Relaxed structures: Fd-3m CoAl2O4(110) on F-43m AlP(110)

1 cell of CoAl2O4(110) on 2 of AlP(110), with [1-10] along [001]; the film is strained by −4.2% and −4.2% in the plane and +3.1% along its normal. The learned potential PET-MAD placed the film on the substrate, for up to three pairs of terminations. DFT then relaxed up to 6 Å on each side of the interface, with the rest of the substrate held and the rest of the film rigid, and the same atoms of each slab alone.

The interface (48 Al, 14 Co, 56 O and 20 P atoms), relaxed in r2SCAN+rVV10:
138
Lattice="0 5.4636 0 -7.7267 0 0 0 0 53.76" pbc="T T F"
P -3.868 1.223 6.926
P -0.005 1.223 6.926
Al -5.799 2.326 7.534
Al -1.936 2.326 7.534
Al -3.864 0.003 8.948
Al -0.001 0.003 8.948
P -5.797 4.099 9.043
P -1.934 4.099 9.043
P -3.863 1.342 10.941
P 0 1.342 10.941
Al -5.794 2.717 10.98
Al -1.93 2.717 10.98
Al -3.863 0 12.888
Al 0 0 12.888
P -5.795 4.098 12.888
P -1.932 4.098 12.888
P -3.863 1.366 14.82
P 0 1.366 14.82
Al -5.795 2.732 14.82
Al -1.932 2.732 14.82
Al -3.863 0 16.751
Al 0 0 16.751
P -5.795 4.098 16.751
P -1.932 4.098 16.751
P -3.863 1.366 18.683
P 0 1.366 18.683
Al -5.795 2.732 18.683
Al -1.932 2.732 18.683
Al -0.003 0.005 20.62
P -5.805 4.093 20.608
P -1.924 4.084 20.636
Al -3.863 5.445 20.584
P -3.873 1.367 22.474
P -0.005 1.356 22.579
Al -5.797 2.75 22.564
Al -1.942 2.725 22.584
Al -3.954 5.349 24.285
Al -7.544 5.299 24.372
P -5.747 3.895 24.593
P -1.943 4.012 24.617
O -3.557 0.949 25.671
O -0.033 0.709 26.026
Al -1.904 0.681 26.131
Co -2.936 3.496 27.088
Co -4.644 0.802 27.264
O -1.692 2.02 27.358
Al -7.544 2.068 27.443
O -5.808 2.246 27.45
O -5.804 4.829 27.541
Al -7.548 4.946 27.534
O -1.73 4.983 27.498
O -7.568 3.491 28.565
O -0.025 0.805 28.722
Al -5.629 3.502 28.761
Al -1.847 0.794 28.913
O -3.664 0.789 29.017
O -3.786 3.505 28.95
Co -6.689 0.777 30.346
O -1.889 2.011 30.327
Al -3.756 2.156 30.29
O -5.607 2.317 30.298
Co -0.739 3.519 30.297
O -5.606 4.703 30.305
Al -3.754 4.872 30.281
O -1.886 5.03 30.333
O -3.665 0.78 31.583
O -3.837 3.517 31.582
Al -1.82 0.783 31.779
Al -5.682 3.515 31.778
O -7.701 0.784 31.974
O -7.528 3.513 31.973
Co -4.62 0.791 33.249
O -1.747 1.99 33.249
Al -7.614 2.149 33.249
O -5.754 2.308 33.249
Co -2.883 3.505 33.249
O -5.742 4.736 33.249
Al -7.615 4.88 33.249
O -1.76 5.024 33.249
O -7.701 0.785 34.525
O -7.528 3.512 34.525
Al -1.819 0.783 34.72
Al -5.683 3.514 34.721
O -3.665 0.781 34.915
O -3.838 3.516 34.916
Co -6.746 0.773 36.192
O -1.879 2.005 36.191
Al -3.751 2.149 36.192
O -5.623 2.292 36.191
Co -0.757 3.523 36.192
O -5.61 4.721 36.191
Al -3.751 4.881 36.191
O -1.891 5.04 36.191
O -3.665 0.78 37.467
O -3.837 3.517 37.467
Al -1.82 0.783 37.663
Al -5.682 3.515 37.662
O -7.701 0.784 37.858
O -7.528 3.513 37.857
Co -4.62 0.791 39.134
O -1.747 1.99 39.133
Al -7.614 2.149 39.133
O -5.754 2.308 39.133
Co -2.883 3.505 39.134
O -5.742 4.736 39.134
Al -7.615 4.88 39.134
O -1.76 5.024 39.134
O -7.701 0.785 40.409
O -7.528 3.512 40.41
Al -1.819 0.783 40.605
Al -5.683 3.514 40.606
O -3.665 0.781 40.8
O -3.838 3.516 40.8
Co -6.673 0.782 42.016
O -1.883 2.015 42.048
O -1.882 5.015 42.048
Al -3.769 2.135 42.086
O -5.615 2.32 42.073
Co -0.722 3.514 42.092
O -5.616 4.708 42.075
Al -3.768 4.894 42.086
O -3.821 3.515 43.344
O -3.646 0.782 43.385
Al -1.839 0.783 43.452
O -0.014 0.782 43.616
Al -5.634 3.514 43.639
O -7.533 3.514 43.828
Al -7.482 2.039 44.899
O -5.742 2.229 44.937
Co -2.865 3.513 44.92
O -5.745 4.796 44.942
Al -7.484 4.989 44.9
O -1.67 2.073 44.976
O -1.671 4.954 44.979
Co -4.625 0.78 45.479
Al -1.803 0.783 46.231
O -0.006 0.784 46.262
O -3.353 0.784 46.866

The strained slab of Fd-3m CoAl2O4(110) alone (28 Al, 14 Co and 56 O atoms), relaxed in r2SCAN+rVV10:
98
Lattice="0 5.4636 0 -7.7267 0 0 0 0 34.56" pbc="T T F"
O -3.365 0.784 6.604
Al -1.81 0.784 7.241
O -0.011 0.784 7.189
Co -4.564 0.784 8.066
Co -2.952 3.516 8.444
Al -7.47 2.043 8.539
O -1.678 2.089 8.487
O -5.718 2.23 8.526
O -5.718 4.801 8.526
O -1.678 4.942 8.487
Al -7.47 4.988 8.54
O -7.508 3.515 9.612
O -0.006 0.784 9.816
Al -5.621 3.515 9.834
Al -1.831 0.784 9.997
O -3.646 0.784 10.08
O -3.804 3.515 10.124
Co -6.688 0.783 11.441
O -1.877 2.012 11.415
Al -3.758 2.14 11.385
O -5.609 2.32 11.392
Co -0.705 3.516 11.356
O -5.609 4.71 11.39
Al -3.757 4.891 11.384
O -1.876 5.02 11.414
O -3.661 0.781 12.673
O -3.834 3.518 12.672
Al -1.816 0.784 12.869
Al -5.679 3.516 12.868
O -7.698 0.785 13.063
O -7.525 3.514 13.063
Co -4.617 0.792 14.339
O -1.743 1.991 14.339
Al -7.611 2.15 14.339
O -5.751 2.309 14.339
Co -2.879 3.506 14.339
O -5.739 4.737 14.339
Al -7.611 4.882 14.339
O -1.756 5.025 14.339
O -7.697 0.786 15.615
O -7.524 3.513 15.615
Al -1.816 0.784 15.81
Al -5.68 3.516 15.811
O -3.661 0.782 16.005
O -3.834 3.517 16.006
Co -6.742 0.775 17.282
O -1.875 2.006 17.281
Al -3.748 2.15 17.282
O -5.62 2.294 17.281
Co -0.754 3.524 17.282
O -5.607 4.722 17.281
Al -3.747 4.882 17.281
O -1.887 5.041 17.281
O -3.661 0.781 18.558
O -3.834 3.518 18.557
Al -1.816 0.784 18.753
Al -5.679 3.516 18.752
O -7.698 0.785 18.948
O -7.525 3.514 18.947
Co -4.617 0.792 20.224
O -1.743 1.991 20.223
Al -7.611 2.15 20.223
O -5.751 2.309 20.223
Co -2.879 3.506 20.224
O -5.739 4.737 20.224
Al -7.611 4.882 20.224
O -1.756 5.025 20.223
O -7.697 0.786 21.499
O -7.524 3.513 21.5
Al -1.816 0.784 21.695
Al -5.68 3.516 21.696
O -3.661 0.782 21.89
O -3.834 3.517 21.89
Co -6.669 0.783 23.106
O -1.88 2.017 23.138
O -1.879 5.016 23.138
Al -3.765 2.136 23.176
O -5.612 2.321 23.163
Co -0.718 3.516 23.182
O -5.613 4.71 23.165
Al -3.764 4.895 23.176
O -3.818 3.516 24.434
O -3.643 0.784 24.475
Al -1.835 0.784 24.543
O -0.01 0.783 24.706
Al -5.63 3.516 24.729
O -7.529 3.516 24.918
Al -7.478 2.04 25.989
O -5.739 2.231 26.027
Co -2.862 3.515 26.01
O -5.741 4.798 26.032
Al -7.48 4.99 25.989
O -1.667 2.074 26.066
O -1.667 4.956 26.069
Co -4.622 0.781 26.569
Al -1.799 0.784 27.321
O -0.002 0.786 27.352
O -3.349 0.785 27.955
